Relaxed structures: Im-3m Mo(110) on Cmcm Gd3NbO7(100)

12 cells of Mo(110) on 1 of Gd3NbO7(100), with [1-12] along [001]; the film is strained by −2.6% and −3.4% in the plane and +2.1% along its normal. The learned potential PET-MAD placed the film on the substrate, for up to three pairs of terminations. DFT then relaxed up to 6 Å on each side of the interface, with the rest of the substrate held and the rest of the film rigid, and the same atoms of each slab alone.

The interface (Gd30Mo72Nb10O70), relaxed in r2SCAN+rVV10:
182
Lattice="7.5122 0 0 0 10.5427 0 0 0 46.08" pbc="T T F"
O 7.463 9.856 7.04
Gd 6.602 8.081 7.278
Gd 1.891 3.355 7.378
O 3.684 4.6 7.363
O 7.458 4.152 7.525
O 0.633 6.842 8.122
O 1.923 1.734 8.686
O 5.418 8.884 8.807
O 5.644 6.01 8.867
Gd 0.153 0.171 8.998
Nb 0.011 5.308 9.035
Nb 3.892 5.193 9.133
O 5.669 1.207 9.228
O 1.929 4.581 9.21
O 1.945 9.504 9.385
Gd 3.875 10.472 9.383
O 3.493 6.618 10.345
O 4.106 3.902 10.43
O 7.315 3.943 10.495
Gd 1.867 2.825 10.749
O 0.08 6.518 10.707
Gd 5.645 7.71 10.709
Gd 1.73 8.036 10.916
Gd 5.763 2.407 10.99
O 3.476 1.3 11.244
O 7.185 9.268 11.244
O 0.343 1.33 11.279
O 4.107 9.238 11.303
Nb 0 0 12.713
Nb 3.756 0 12.713
O 5.634 0.698 12.713
O 5.634 3.838 12.713
O 1.878 3.906 12.713
Gd 0 5.271 12.713
Gd 3.756 5.271 12.713
O 5.634 6.637 12.713
O 1.878 6.705 12.713
O 1.878 9.845 12.713
O 0.239 1.304 14.172
O 3.517 1.304 14.172
O 3.995 9.238 14.172
O 7.274 9.238 14.172
Gd 5.634 2.444 14.437
Gd 1.878 8.098 14.437
Gd 1.878 2.827 14.703
Gd 5.634 7.716 14.703
O 3.995 3.967 14.968
O 7.274 3.967 14.968
O 0.239 6.576 14.968
O 3.517 6.576 14.968
Gd 0 0 16.428
Gd 3.756 0 16.428
O 1.878 1.433 16.428
O 5.634 1.366 16.428
O 1.878 4.574 16.428
Nb 0 5.271 16.428
Nb 3.756 5.271 16.428
O 5.634 5.969 16.428
O 5.634 9.11 16.428
O 1.878 9.177 16.428
O 3.995 3.967 17.887
O 7.274 3.967 17.887
O 0.239 6.576 17.887
O 3.517 6.576 17.887
Gd 1.878 2.827 18.152
Gd 5.634 7.716 18.152
Gd 5.634 2.444 18.418
Gd 1.878 8.098 18.418
O 0.239 1.304 18.683
O 3.517 1.304 18.683
O 3.995 9.238 18.683
O 7.274 9.238 18.683
Gd 0.025 5.309 19.966
Gd 3.724 5.286 19.996
O 5.652 6.612 20.079
O 1.83 6.69 20.066
Nb 3.739 0.005 20.165
O 5.638 0.65 20.18
O 1.842 3.867 20.235
O 1.891 9.794 20.167
Nb 0.011 10.494 20.173
O 5.648 3.795 20.272
O 3.401 1.424 21.371
O 7.222 9.039 21.381
O 3.965 9.252 21.748
O 0.225 1.156 21.781
Gd 5.545 2.288 21.949
Gd 1.871 8.023 21.912
O 3.558 6.303 22.006
Gd 5.59 7.688 22.072
Gd 1.869 2.746 22.329
O 0.289 6.329 22.298
O 4.012 3.657 22.979
O 7.178 3.476 23.11
O 5.669 5.917 23.552
O 1.616 9.269 23.686
Nb 7.496 5.164 23.786
Nb 3.675 5.521 23.809
O 5.297 1.145 23.887
O 1.883 4.746 23.904
Gd 0.011 0.114 24.033
O 5.937 8.971 24.02
O 2.233 1.415 24.098
Gd 3.674 9.967 24.156
O 3.614 7.343 24.381
Gd 3.941 2.519 25.024
Gd 5.686 7.344 25.419
O 4.285 4.804 25.553
O 7.331 5.717 25.601
O 3.825 0.611 26.389
Mo 4.563 4.544 27.61
Mo 7.116 5.373 27.703
Mo 2.14 0.928 27.757
Mo 4.609 9.762 27.793
Mo 7.138 0.083 27.89
Mo 4.677 1.887 27.921
Mo 7.146 2.706 27.867
Mo 2.058 8.84 27.912
Mo 2.1 3.59 27.957
Mo 2.059 6.242 27.951
Mo 4.505 7.192 28.06
Mo 7.087 8.038 28.051
Mo 3.359 0.093 30.098
Mo 5.864 0.962 30.103
Mo 0.847 1.841 30.116
Mo 3.367 2.735 30.073
Mo 5.882 3.633 30.09
Mo 0.852 4.474 30.116
Mo 3.363 5.352 30.133
Mo 5.863 6.197 30.133
Mo 0.856 7.097 30.145
Mo 0.87 9.783 30.129
Mo 3.361 8.009 30.153
Mo 5.864 8.882 30.186
Mo 7.124 0.099 32.419
Mo 2.12 0.974 32.394
Mo 4.622 1.845 32.381
Mo 7.121 2.724 32.395
Mo 2.112 3.6 32.398
Mo 4.62 4.473 32.4
Mo 7.121 5.357 32.399
Mo 2.117 6.233 32.397
Mo 4.62 7.108 32.419
Mo 7.123 7.996 32.405
Mo 2.112 8.878 32.413
Mo 4.619 9.754 32.406
Mo 3.369 0.085 34.677
Mo 5.873 0.964 34.677
Mo 0.865 1.843 34.677
Mo 3.369 2.721 34.677
Mo 5.873 3.6 34.677
Mo 0.865 4.478 34.677
Mo 3.369 5.357 34.677
Mo 5.873 6.235 34.677
Mo 0.865 7.114 34.677
Mo 3.369 7.992 34.677
Mo 5.873 8.871 34.677
Mo 0.865 9.75 34.677
Mo 7.126 0.085 36.945
Mo 2.118 0.963 36.945
Mo 4.622 1.842 36.945
Mo 7.126 2.72 36.945
Mo 2.118 3.599 36.945
Mo 4.622 4.478 36.945
Mo 7.126 5.356 36.945
Mo 2.118 6.235 36.945
Mo 4.622 7.113 36.945
Mo 7.126 7.992 36.945
Mo 2.118 8.87 36.945
Mo 4.622 9.749 36.945
Mo 3.368 0.087 39.153
Mo 5.872 0.965 39.153
Mo 0.864 1.844 39.153
Mo 3.368 2.723 39.153
Mo 5.872 3.601 39.153
Mo 0.864 4.48 39.153
Mo 3.368 5.358 39.153
Mo 5.872 6.237 39.153
Mo 0.864 7.115 39.153
Mo 3.368 7.994 39.153
Mo 5.872 8.872 39.153
Mo 0.864 9.751 39.153

The strained slab of Im-3m Mo(110) alone (Mo72), relaxed in r2SCAN+rVV10:
72
Lattice="7.5122 0 0 0 10.5427 0 0 0 25.6" pbc="T T F"
Mo 7.159 0.054 7.163
Mo 2.151 0.932 7.162
Mo 4.655 1.811 7.162
Mo 7.159 2.689 7.162
Mo 2.151 3.568 7.162
Mo 4.655 4.447 7.163
Mo 7.159 5.325 7.162
Mo 2.151 6.204 7.162
Mo 4.655 7.083 7.162
Mo 7.159 7.961 7.162
Mo 2.151 8.839 7.163
Mo 4.655 9.718 7.162
Mo 3.404 0.053 9.37
Mo 5.908 0.931 9.37
Mo 0.9 1.81 9.37
Mo 3.404 2.688 9.37
Mo 5.908 3.567 9.37
Mo 0.9 4.446 9.37
Mo 3.404 5.324 9.37
Mo 5.908 6.203 9.37
Mo 0.9 7.081 9.37
Mo 3.404 7.96 9.37
Mo 5.908 8.838 9.37
Mo 0.9 9.717 9.37
Mo 7.161 0.052 11.65
Mo 2.152 0.931 11.65
Mo 4.657 1.81 11.65
Mo 7.161 2.688 11.65
Mo 2.152 3.567 11.65
Mo 4.656 4.445 11.65
Mo 7.16 5.324 11.649
Mo 2.152 6.202 11.65
Mo 4.657 7.081 11.65
Mo 7.16 7.96 11.65
Mo 2.152 8.838 11.649
Mo 4.657 9.717 11.65
Mo 3.404 0.052 13.93
Mo 5.908 0.931 13.93
Mo 0.899 1.809 13.93
Mo 3.404 2.688 13.93
Mo 5.908 3.566 13.93
Mo 0.899 4.445 13.93
Mo 3.404 5.324 13.93
Mo 5.908 6.202 13.93
Mo 0.899 7.081 13.93
Mo 3.404 7.959 13.93
Mo 5.908 8.838 13.93
Mo 0.899 9.716 13.93
Mo 7.161 0.051 16.198
Mo 2.153 0.93 16.198
Mo 4.657 1.809 16.198
Mo 7.161 2.687 16.198
Mo 2.153 3.566 16.198
Mo 4.657 4.444 16.198
Mo 7.161 5.323 16.198
Mo 2.153 6.201 16.198
Mo 4.657 7.08 16.198
Mo 7.161 7.958 16.198
Mo 2.153 8.837 16.198
Mo 4.657 9.716 16.198
Mo 3.403 0.053 18.406
Mo 5.907 0.932 18.406
Mo 0.898 1.811 18.406
Mo 3.403 2.689 18.406
Mo 5.907 3.568 18.406
Mo 0.898 4.446 18.406
Mo 3.403 5.325 18.406
Mo 5.907 6.203 18.406
Mo 0.898 7.082 18.406
Mo 3.403 7.96 18.406
Mo 5.907 8.839 18.406
Mo 0.898 9.718 18.406

The interface (Gd30Mo72Nb10O70), relaxed in r2SCAN+rVV10:
182
Lattice="7.5122 0 0 0 10.5427 0 0 0 44.8" pbc="T T F"
Gd 1.883 7.858 6.664
Gd 1.874 3.069 6.768
O 7.38 3.822 6.946
O 3.886 3.815 6.951
O 0.397 6.562 7.007
O 3.361 6.551 6.996
O 1.871 1.453 8.052
Nb 3.816 5.159 8.261
Nb 7.456 5.162 8.264
O 1.882 9.184 8.283
O 5.632 9.16 8.269
O 1.878 4.507 8.412
O 5.635 5.748 8.407
O 5.635 1.259 8.56
Gd 3.902 10.514 8.704
Gd 7.367 10.515 8.703
O 0.206 6.558 9.814
O 3.548 6.56 9.81
O 7.34 3.948 9.873
O 3.928 3.95 9.876
Gd 5.634 7.624 9.88
Gd 1.879 2.866 10.078
Gd 5.634 2.575 10.274
Gd 1.879 7.939 10.297
O 0.304 1.277 10.559
O 3.45 1.277 10.558
O 4.032 9.232 10.571
O 7.236 9.232 10.57
Nb 0 0 12.03
Nb 3.756 0 12.03
O 5.634 0.698 12.03
O 5.634 3.838 12.03
O 1.878 3.906 12.03
Gd 0 5.271 12.03
Gd 3.756 5.271 12.03
O 5.634 6.637 12.03
O 1.878 6.705 12.03
O 1.878 9.845 12.03
O 0.239 1.304 13.489
O 3.517 1.304 13.489
O 3.995 9.238 13.489
O 7.274 9.238 13.489
Gd 5.634 2.444 13.754
Gd 1.878 8.098 13.754
Gd 1.878 2.827 14.02
Gd 5.634 7.716 14.02
O 3.995 3.967 14.285
O 7.274 3.967 14.285
O 0.239 6.576 14.285
O 3.517 6.576 14.285
Gd 0 0 15.744
Gd 3.756 0 15.744
O 1.878 1.433 15.744
O 5.634 1.366 15.744
O 1.878 4.574 15.744
Nb 0 5.271 15.744
Nb 3.756 5.271 15.744
O 5.634 5.969 15.744
O 5.634 9.11 15.744
O 1.878 9.177 15.744
O 3.995 3.967 17.204
O 7.274 3.967 17.204
O 0.239 6.576 17.204
O 3.517 6.576 17.204
Gd 1.878 2.827 17.469
Gd 5.634 7.716 17.469
Gd 5.634 2.444 17.734
Gd 1.878 8.098 17.734
O 0.239 1.304 18
O 3.517 1.304 18
O 3.995 9.238 18
O 7.274 9.238 18
Gd 0.032 5.288 19.304
Gd 3.718 5.275 19.337
O 1.875 6.637 19.37
O 5.626 6.596 19.384
O 5.641 0.664 19.455
O 1.88 9.798 19.456
Nb 0.034 10.522 19.457
Nb 3.756 10.529 19.458
O 1.865 3.842 19.573
O 5.664 3.827 19.553
O 0.281 1.274 20.931
O 3.493 1.263 20.939
O 3.998 9.167 20.87
O 7.261 9.174 20.89
Gd 5.67 2.334 21.188
Gd 1.865 7.919 21.206
Gd 5.623 7.614 21.381
O 0.141 6.36 21.587
O 3.567 6.359 21.56
Gd 1.865 2.766 21.794
O 4.166 3.619 22.298
O 7.107 3.582 22.599
O 1.846 4.776 23.018
O 1.904 9.089 22.987
Gd 0.118 10.409 23.02
Gd 3.656 10.438 22.974
O 5.648 1.127 23.075
O 5.625 5.944 23.111
Nb 3.701 5.253 23.229
O 5.599 8.996 23.192
O 1.869 1.245 23.295
Nb 0.059 5.399 23.345
Gd 5.681 2.862 24.387
O 0.384 6.857 24.586
O 3.562 6.433 24.744
Gd 5.587 7.542 24.701
O 3.752 3.886 24.797
O 6.885 4.634 25.157
Mo 3.309 3.574 26.698
Mo 0.782 7.074 26.662
Mo 3.353 6.286 26.841
Mo 0.766 4.287 26.881
Mo 0.812 1.72 26.985
Mo 0.786 9.641 27.041
Mo 5.812 10.537 26.984
Mo 3.306 0.919 27.07
Mo 5.854 5.249 27.05
Mo 3.286 8.832 27.055
Mo 5.81 2.549 27.255
Mo 5.867 7.934 27.331
Mo 2.057 5.268 29.113
Mo 2.04 2.641 29.237
Mo 4.526 4.405 29.22
Mo 7.103 6.106 29.225
Mo 2.067 7.894 29.232
Mo 2.05 0.003 29.272
Mo 7.073 0.853 29.289
Mo 4.536 1.761 29.289
Mo 7.085 3.512 29.27
Mo 4.541 7.011 29.297
Mo 7.089 8.776 29.322
Mo 4.546 9.684 29.308
Mo 3.295 0.877 31.549
Mo 0.801 1.759 31.547
Mo 5.805 2.637 31.542
Mo 3.297 3.518 31.521
Mo 0.807 4.39 31.523
Mo 5.812 5.261 31.53
Mo 3.302 6.141 31.52
Mo 0.811 7.012 31.53
Mo 3.303 8.777 31.546
Mo 5.809 10.539 31.545
Mo 5.81 7.888 31.553
Mo 0.81 9.654 31.552
Mo 7.059 0.87 33.814
Mo 4.555 1.749 33.814
Mo 2.051 2.627 33.814
Mo 7.059 3.506 33.814
Mo 4.555 4.385 33.814
Mo 2.051 5.263 33.814
Mo 7.059 6.142 33.814
Mo 4.555 7.02 33.814
Mo 2.051 7.899 33.814
Mo 7.059 8.777 33.814
Mo 4.555 9.656 33.814
Mo 2.051 10.534 33.814
Mo 3.304 0.871 36.082
Mo 0.8 1.75 36.082
Mo 5.809 2.628 36.082
Mo 3.304 3.507 36.082
Mo 0.8 4.385 36.082
Mo 5.809 5.264 36.082
Mo 3.304 6.142 36.082
Mo 0.8 7.021 36.082
Mo 5.809 7.899 36.082
Mo 3.304 8.778 36.082
Mo 0.8 9.657 36.082
Mo 5.809 10.535 36.082
Mo 7.058 0.869 38.289
Mo 4.554 1.747 38.289
Mo 2.05 2.626 38.289
Mo 7.058 3.505 38.289
Mo 4.554 4.383 38.289
Mo 2.05 5.262 38.289
Mo 7.058 6.14 38.289
Mo 4.554 7.019 38.289
Mo 2.05 7.897 38.289
Mo 7.058 8.776 38.289
Mo 4.554 9.655 38.289
Mo 2.05 10.533 38.289
